SrCaIn2Al2TeSe7 (P1)

SrCaIn2Al2TeSe7 was derived from BaInAlTe4 (P4/nbm; itself a constructed crystal) by replacing 50% of the Ba by Sr in an ordered pattern, then replacing Ba by Ca, then replacing 87.5% of the Te by Se in an ordered pattern.

HSE06: hybrid DFT (VASP), gave the structure
r2SCAN: meta-GGA DFT (VASP), relaxed for itself
PET-MAD-S 1.6+D3(BJ): machine-learned potential, relaxed for itself

Computing times, on virtual CPUs of a shared Intel Xeon server
Method | k-points | One run
HSE06 (VASP) | 2×2×2 | 6.3 min on 8 CPUs
r2SCAN (VASP) | 4×4×4 | 2.8 min on 6 CPUs
M06-SX (VASP) | 2×2×2 | 3.1 min on 8 CPUs
PET-MAD-S 1.6+D3(BJ) | n/a | under 1 s on 1 CPU
One run is the wall time to compute the 14-atom cell from scratch, at fixed geometry with those k-points, plus any analysis of its bands, orbitals and charges, which differs between methods. Semilocal runs correct the energies, forces and stresses of HSE06 (VASP) for a coarse k-mesh, and a single run's time leaves them out.

Spin-orbit coupling is left out of the properties listed below, though the crystal holds Te. The HSE06 k-mesh is coarse, which can put its gap about 0.1 eV off.

Triclinic, P1 (No. 1), with a = 6.624 Å, b = 7.796 Å, c = 7.821 Å, α = 89.6°, β = 89.6°, γ = 89.7°
Al (0.000, 0.996, 0.497), (0.001, 0.501, 0.001)
In (0.493, 0.991, 0.492), (0.503, 0.499, 0.000)
Se (0.228, 0.666, 0.174), (0.776, 0.822, 0.331), (0.223, 0.819, 0.664), (0.776, 0.672, 0.830), (0.228, 0.335, 0.827), (0.224, 0.171, 0.328), (0.776, 0.334, 0.178)
Te (0.757, 0.189, 0.678)
Sr (0.009, 0.998, 0.005)
Ca (0.007, 0.508, 0.496)

Property | HSE06 | r2SCAN | PET-MAD-S 1.6+D3(BJ)
Band gap (eV) | 2.16 | 1.69 | n/a
Formation energy (eV/atom) | −1.217 | −1.254 | −1.256
Volume per atom (Å³) | 28.85 | 28.95 | 28.13
Bulk modulus (GPa) | n/a | n/a | 34

In HSE06 the gap is indirect; the conduction edge is mainly In s and Se p. PBEsol in the program VASP disagrees on the band gap, giving 1.09 eV.

At 0 K, PET-MAD-S 1.6+D3(BJ) finds no imaginary vibration in a supercell of 28 atoms. Its HSE06 energy of mixing from SrCaIn2Al2Te8 and SrCaIn2Al2Se8 in the P422 structure is +8 meV/atom.